Relaxed surfaces of WAg8Sb7Te16 (R-3m)

Miller indices refer to the conventional cell with roughly a = 8.6 Å, c = 42.0 Å. A slab's termination, or an adsorbate's site, needn't be the most stable one. Unless it was free, the lattice is the bulk crystal's, which may come from another functional.

A (10-14) slab (16 Ag, 14 Sb, 32 Te and 2 W atoms, net moment 5.7 μB), relaxed in r2SCAN with the first 32 atoms held:
64
Lattice="8.5938 0 0 0 17.1426 0 0 0 24.079" pbc="T T F"
Te 2.032 1.894 10.629
Te 6.561 1.894 10.629
Ag 4.297 4.142 10.636
Sb 0 4.183 10.603
Te 2.231 6.314 10.557
Te 6.362 6.314 10.557
Sb 0 8.481 10.599
Ag 4.297 8.481 10.599
Te 2.231 10.648 10.64
Te 6.362 10.648 10.64
Sb 0 12.779 10.594
Ag 4.297 12.82 10.561
Te 2.032 15.068 10.568
Te 6.561 15.068 10.568
W 0 17.052 10.599
Ag 4.297 17.052 10.599
Te 0 17.106 13.439
Te 4.297 0.027 13.558
Ag 2.148 2.064 13.633
Ag 6.445 2.064 13.633
Sb 2.152 6.34 13.642
Sb 6.442 6.34 13.642
Te 4.297 8.541 13.598
Ag 2.148 10.635 13.633
Ag 6.445 10.635 13.633
Te 4.297 12.719 13.558
Sb 2.145 14.93 13.624
Sb 6.449 14.93 13.624
Te 0 4.101 13.708
Te 0 8.551 13.708
Te 0 12.729 13.668
Te 4.297 4.165 13.827
Te 0 12.845 7.549
Te 0 4.309 7.562
Te 0 8.429 7.603
Te 4.297 8.395 7.62
Sb 2.221 2.036 7.69
Sb 6.373 2.036 7.69
Ag 2.125 6.332 7.675
Ag 6.468 6.332 7.675
Sb 2.219 10.628 7.693
Sb 6.375 10.628 7.693
Te 4.297 12.875 7.675
Ag 2.136 14.882 7.659
Ag 6.457 14.882 7.659
Te 4.297 16.986 7.658
Te 4.297 4.2 7.752
Te 0 16.936 7.82
Ag 0 17.101 16.368
Sb 4.297 0.072 16.517
W 4.297 4.15 16.48
Ag 0 8.535 16.541
Sb 4.297 12.814 16.528
Ag 0 4.351 16.579
Sb 4.297 8.616 16.56
Te 2.097 10.633 16.6
Te 6.496 10.633 16.6
Ag 0 12.83 16.574
Te 2.283 2.222 16.703
Te 6.311 2.222 16.703
Te 2.294 6.11 16.709
Te 6.299 6.11 16.709
Te 2.034 14.939 16.654
Te 6.56 14.939 16.654

A (10-14) slab (16 Ag, 14 Sb, 32 Te and 2 W atoms, net moment 5.6 μB), relaxed in r2SCAN with the first 32 atoms held:
64
Lattice="8.5938 0 0 0 17.1426 0 0 0 24.079" pbc="T T F"
Te 0 4.309 6.312
Te 0 12.845 6.299
Sb 2.221 2.036 6.44
Sb 6.373 2.036 6.44
Ag 2.125 6.332 6.425
Ag 6.468 6.332 6.425
Te 0 8.429 6.353
Te 4.297 8.395 6.37
Sb 2.219 10.628 6.443
Sb 6.375 10.628 6.443
Te 4.297 12.875 6.425
Ag 2.136 14.882 6.409
Ag 6.457 14.882 6.409
Te 4.297 16.986 6.408
Te 4.297 4.2 6.502
Te 0 16.936 6.57
Te 2.231 6.314 9.307
Te 6.362 6.314 9.307
Sb 0 8.481 9.349
Ag 4.297 8.481 9.349
Sb 0 12.779 9.344
Ag 4.297 12.82 9.311
Te 2.032 15.068 9.318
Te 6.561 15.068 9.318
W 0 17.052 9.349
Ag 4.297 17.052 9.349
Te 2.032 1.894 9.379
Te 6.561 1.894 9.379
Ag 4.297 4.142 9.386
Sb 0 4.183 9.353
Te 2.231 10.648 9.39
Te 6.362 10.648 9.39
Te 0 17.009 12.196
Te 4.297 12.577 12.331
Te 4.297 0.009 12.439
Te 0 4.049 12.376
Te 4.297 4.147 12.399
Sb 2.122 6.36 12.444
Sb 6.471 6.36 12.444
Te 0 12.624 12.371
Sb 2.09 14.871 12.428
Sb 6.504 14.871 12.428
Te 0 8.456 12.481
Te 4.297 8.572 12.501
Ag 2.277 2.17 12.869
Ag 6.317 2.17 12.869
Ag 2.196 10.789 13.287
Ag 6.398 10.789 13.287
Ag 0 1.689 14.479
Ag 0 9.76 14.896
W 4.297 3.967 15.066
Ag 0 4.493 15.313
Ag 0 12.641 15.343
Sb 4.297 12.917 15.305
Te 2.387 5.888 15.438
Te 6.207 5.888 15.438
Te 2.035 14.76 15.431
Te 6.559 14.76 15.431
Sb 4.297 17.015 15.376
Sb 4.297 8.5 15.468
Te 2.403 2.091 15.859
Te 6.191 2.091 15.859
Te 2.27 10.513 16.154
Te 6.324 10.513 16.154

A (10-14) slab (16 Ag, 14 Sb, 32 Te and 2 W atoms, net moment 5.8 μB), relaxed in r2SCAN with the first 32 atoms held:
64
Lattice="8.5938 0 0 0 17.1426 0 0 0 24.079" pbc="T T F"
Te 2.283 2.222 6.126
Te 6.311 2.222 6.126
Te 2.294 6.11 6.12
Te 6.299 6.11 6.12
Ag 0 4.351 6.25
Te 2.097 10.633 6.229
Te 6.496 10.633 6.229
Te 2.034 14.939 6.175
Te 6.56 14.939 6.175
Sb 4.297 0.072 6.312
W 4.297 4.15 6.349
Ag 0 8.535 6.288
Sb 4.297 8.616 6.269
Ag 0 12.83 6.255
Sb 4.297 12.814 6.301
Ag 0 17.101 6.461
Te 4.297 4.165 9.002
Te 0 4.101 9.121
Te 0 8.551 9.121
Ag 2.148 2.064 9.196
Ag 6.445 2.064 9.196
Sb 2.152 6.34 9.187
Sb 6.442 6.34 9.187
Te 4.297 8.541 9.231
Ag 2.148 10.635 9.196
Ag 6.445 10.635 9.196
Te 0 12.729 9.161
Sb 2.145 14.93 9.205
Sb 6.449 14.93 9.205
Te 4.297 0.027 9.271
Te 4.297 12.719 9.271
Te 0 17.106 9.39
Te 2.24 6.346 12.216
Te 6.354 6.346 12.216
Sb 0 8.392 12.211
Sb 0 12.795 12.206
Te 2.036 15.03 12.215
Te 6.558 15.03 12.215
Te 2.295 10.619 12.26
Te 6.298 10.619 12.26
W 0 16.983 12.277
Te 2.007 1.845 12.425
Te 6.587 1.845 12.425
Sb 0 4.248 12.383
Ag 4.297 4.2 12.408
Ag 4.297 16.951 12.412
Ag 4.297 8.495 13.005
Ag 4.297 12.585 13.178
Te 0 16.649 15.05
Te 4.297 4.032 15.225
Sb 2.104 10.591 15.182
Sb 6.49 10.591 15.182
Ag 2.188 14.791 15.208
Ag 6.406 14.791 15.208
Sb 2.229 1.952 15.302
Sb 6.364 1.952 15.302
Te 0 4.551 15.33
Ag 2.203 6.32 15.26
Ag 6.391 6.32 15.26
Te 0 8.53 15.304
Te 0 12.656 15.35
Te 4.297 17.04 15.363
Te 4.297 8.098 15.781
Te 4.297 13.09 15.878

A (10-14) slab with H added as an adsorbate (16 Ag, 1 H, 14 Sb, 32 Te and 2 W atoms, net moment 5.2 μB), relaxed in r2SCAN with the first 32 atoms held:
65
Lattice="8.5938 0 0 0 17.1426 0 0 0 24.079" pbc="T T F"
Te 0 4.309 6.312
Te 0 12.845 6.299
Sb 2.221 2.036 6.44
Sb 6.373 2.036 6.44
Ag 2.125 6.332 6.425
Ag 6.468 6.332 6.425
Te 0 8.429 6.353
Te 4.297 8.395 6.37
Sb 2.219 10.628 6.443
Sb 6.375 10.628 6.443
Te 4.297 12.875 6.425
Ag 2.136 14.882 6.409
Ag 6.457 14.882 6.409
Te 4.297 16.986 6.408
Te 4.297 4.2 6.502
Te 0 16.936 6.57
Te 2.231 6.314 9.307
Te 6.362 6.314 9.307
Sb 0 8.481 9.349
Ag 4.297 8.481 9.349
Sb 0 12.779 9.344
Ag 4.297 12.82 9.311
Te 2.032 15.068 9.318
Te 6.561 15.068 9.318
W 0 17.052 9.349
Ag 4.297 17.052 9.349
Te 2.032 1.894 9.379
Te 6.561 1.894 9.379
Ag 4.297 4.142 9.386
Sb 0 4.183 9.353
Te 2.231 10.648 9.39
Te 6.362 10.648 9.39
Te 0.193 17.025 12.186
Te 3.995 4.013 12.322
Te 8.279 4.051 12.395
Sb 6.378 6.29 12.432
Te 0.302 12.603 12.386
Te 4.556 12.568 12.376
Sb 2.156 14.872 12.358
Te 4.653 17.139 12.435
Te 8.355 8.403 12.476
Te 3.934 8.574 12.533
Sb 2.006 6.244 12.551
Sb 6.593 14.834 12.552
Ag 2.146 1.973 12.814
Ag 6.531 10.654 13.113
Ag 6.033 2.351 13.423
Ag 2.37 10.799 13.489
Ag 8.539 1.615 14.539
Ag 0.065 9.744 14.876
W 4.268 4.056 15.285
Sb 4.293 17.012 15.327
Te 6.062 6.172 15.426
Sb 4.232 8.401 15.428
Sb 4.379 12.854 15.356
Te 2.296 14.994 15.424
Te 2.114 5.785 15.461
Ag 0.021 12.7 15.512
Te 6.757 14.702 15.486
Ag 8.432 4.292 15.656
Te 2.464 1.982 15.793
Te 6.215 10.338 16.013
Te 6.403 2.492 16.218
Te 2.028 11.011 16.296
H 4.152 4.335 16.963

A (10-14) slab (16 Ag, 14 Sb, 32 Te and 2 W atoms, net moment 5.8 μB), relaxed in r2SCAN with the first 32 atoms held:
64
Lattice="8.5938 0 0 0 17.1426 0 0 0 24.079" pbc="T T F"
Te 0 4.309 6.312
Te 0 12.845 6.299
Sb 2.221 2.036 6.44
Sb 6.373 2.036 6.44
Ag 2.125 6.332 6.425
Ag 6.468 6.332 6.425
Te 0 8.429 6.353
Te 4.297 8.395 6.37
Sb 2.219 10.628 6.443
Sb 6.375 10.628 6.443
Te 4.297 12.875 6.425
Ag 2.136 14.882 6.409
Ag 6.457 14.882 6.409
Te 4.297 16.986 6.408
Te 4.297 4.2 6.502
Te 0 16.936 6.57
Te 2.231 6.314 9.307
Te 6.362 6.314 9.307
Sb 0 8.481 9.349
Ag 4.297 8.481 9.349
Sb 0 12.779 9.344
Ag 4.297 12.82 9.311
Te 2.032 15.068 9.318
Te 6.561 15.068 9.318
W 0 17.052 9.349
Ag 4.297 17.052 9.349
Te 2.032 1.894 9.379
Te 6.561 1.894 9.379
Ag 4.297 4.142 9.386
Sb 0 4.183 9.353
Te 2.231 10.648 9.39
Te 6.362 10.648 9.39
Te 0.161 17.016 12.19
Te 3.938 4.067 12.449
Te 8.254 4.057 12.397
Sb 6.377 6.317 12.386
Te 0.262 12.613 12.391
Te 4.516 12.557 12.363
Sb 2.131 14.863 12.359
Te 4.597 17.139 12.429
Sb 1.973 6.306 12.485
Te 8.29 8.472 12.475
Te 3.902 8.581 12.532
Sb 6.559 14.817 12.533
Ag 2.123 1.963 12.76
Ag 6.497 10.692 13.183
Ag 6.118 2.251 13.289
Ag 2.324 10.784 13.514
Ag 8.577 1.562 14.559
Ag 0.032 9.716 14.926
W 4.244 3.997 15.126
Sb 4.308 16.972 15.334
Sb 4.182 8.36 15.431
Sb 4.352 12.833 15.354
Te 2.289 14.975 15.438
Te 2.131 5.716 15.47
Te 5.994 6.127 15.453
Ag 8.575 12.67 15.513
Te 6.731 14.678 15.479
Ag 8.409 4.284 15.571
Te 2.485 1.967 15.799
Te 6.382 2.47 16.136
Te 6.171 10.288 16.052
Te 1.995 11.01 16.319

A (10-14) slab with Cl added as an adsorbate (16 Ag, 1 Cl, 14 Sb, 32 Te and 2 W atoms, net moment 5.4 μB), relaxed in r2SCAN with the first 32 atoms held:
65
Lattice="8.5938 0 0 0 17.1426 0 0 0 24.079" pbc="T T F"
Te 0 4.309 6.312
Te 0 12.845 6.299
Sb 2.221 2.036 6.44
Sb 6.373 2.036 6.44
Ag 2.125 6.332 6.425
Ag 6.468 6.332 6.425
Te 0 8.429 6.353
Te 4.297 8.395 6.37
Sb 2.219 10.628 6.443
Sb 6.375 10.628 6.443
Te 4.297 12.875 6.425
Ag 2.136 14.882 6.409
Ag 6.457 14.882 6.409
Te 4.297 16.986 6.408
Te 4.297 4.2 6.502
Te 0 16.936 6.57
Te 2.231 6.314 9.307
Te 6.362 6.314 9.307
Sb 0 8.481 9.349
Ag 4.297 8.481 9.349
Sb 0 12.779 9.344
Ag 4.297 12.82 9.311
Te 2.032 15.068 9.318
Te 6.561 15.068 9.318
W 0 17.052 9.349
Ag 4.297 17.052 9.349
Te 2.032 1.894 9.379
Te 6.561 1.894 9.379
Ag 4.297 4.142 9.386
Sb 0 4.183 9.353
Te 2.231 10.648 9.39
Te 6.362 10.648 9.39
Te 8.412 17.017 12.177
Te 3.967 0.013 12.414
Te 0.349 4.06 12.394
Te 4.05 12.565 12.376
Te 8.318 12.62 12.39
Sb 6.452 14.87 12.374
Sb 2.255 6.29 12.455
Te 0.289 8.43 12.475
Te 4.627 4.051 12.564
Sb 6.635 6.229 12.597
Te 4.697 8.58 12.564
Sb 2.026 14.846 12.566
Ag 6.485 1.958 12.814
Ag 2.147 10.577 13.09
Ag 2.553 2.301 13.454
Ag 6.255 10.808 13.494
Ag 0.069 1.536 14.558
Ag 8.569 9.79 14.87
Sb 4.313 17.053 15.314
Te 2.497 6.225 15.423
Sb 4.246 12.864 15.352
Te 6.321 15.021 15.41
W 4.373 4.136 15.481
Te 6.58 5.885 15.466
Sb 4.365 8.415 15.456
Ag 8.563 12.742 15.522
Te 1.859 14.716 15.482
Ag 0.16 4.252 15.648
Te 6.168 1.979 15.804
Te 2.408 10.382 16.029
Te 2.159 2.443 16.212
Te 6.582 11.019 16.298
Cl 4.509 4.486 17.826

A (10-14) slab with Cl added as an adsorbate (16 Ag, 1 Cl, 14 Sb, 32 Te and 2 W atoms, net moment 5.1 μB), relaxed in r2SCAN with the first 32 atoms held:
65
Lattice="8.5938 0 0 0 17.1426 0 0 0 24.079" pbc="T T F"
Te 0 4.309 6.312
Te 0 12.845 6.299
Sb 2.221 2.036 6.44
Sb 6.373 2.036 6.44
Ag 2.125 6.332 6.425
Ag 6.468 6.332 6.425
Te 0 8.429 6.353
Te 4.297 8.395 6.37
Sb 2.219 10.628 6.443
Sb 6.375 10.628 6.443
Te 4.297 12.875 6.425
Ag 2.136 14.882 6.409
Ag 6.457 14.882 6.409
Te 4.297 16.986 6.408
Te 4.297 4.2 6.502
Te 0 16.936 6.57
Te 2.231 6.314 9.307
Te 6.362 6.314 9.307
Sb 0 8.481 9.349
Ag 4.297 8.481 9.349
Sb 0 12.779 9.344
Ag 4.297 12.82 9.311
Te 2.032 15.068 9.318
Te 6.561 15.068 9.318
W 0 17.052 9.349
Ag 4.297 17.052 9.349
Te 2.032 1.894 9.379
Te 6.561 1.894 9.379
Ag 4.297 4.142 9.386
Sb 0 4.183 9.353
Te 2.231 10.648 9.39
Te 6.362 10.648 9.39
Te 0.189 17.095 12.215
Sb 6.334 6.226 12.333
Te 4.517 17.067 12.279
Te 3.844 3.975 12.437
Te 8.18 3.999 12.391
Te 0.29 12.57 12.375
Te 4.457 12.63 12.395
Sb 2.162 14.946 12.43
Sb 1.867 6.319 12.452
Te 8.24 8.366 12.499
Te 3.816 8.565 12.563
Sb 6.464 14.888 12.56
Ag 2.318 1.737 13.292
Ag 6.002 2.161 13.286
Ag 2.244 10.754 13.511
Ag 6.641 11.289 13.613
Ag 8.446 1.491 14.647
Ag 8.568 9.601 14.94
W 3.999 3.878 15.078
Te 1.956 5.655 15.419
Sb 4.052 8.303 15.428
Sb 4.191 12.864 15.393
Ag 8.2 4.264 15.47
Te 5.741 5.948 15.476
Ag 8.472 12.697 15.535
Te 6.615 14.728 15.491
Te 2.173 14.949 15.468
Sb 4.279 16.946 15.88
Te 2.325 1.958 16.125
Te 6.185 2.398 16.111
Te 6.112 10.134 16.097
Te 1.889 10.991 16.314
Cl 4.344 16.474 18.232
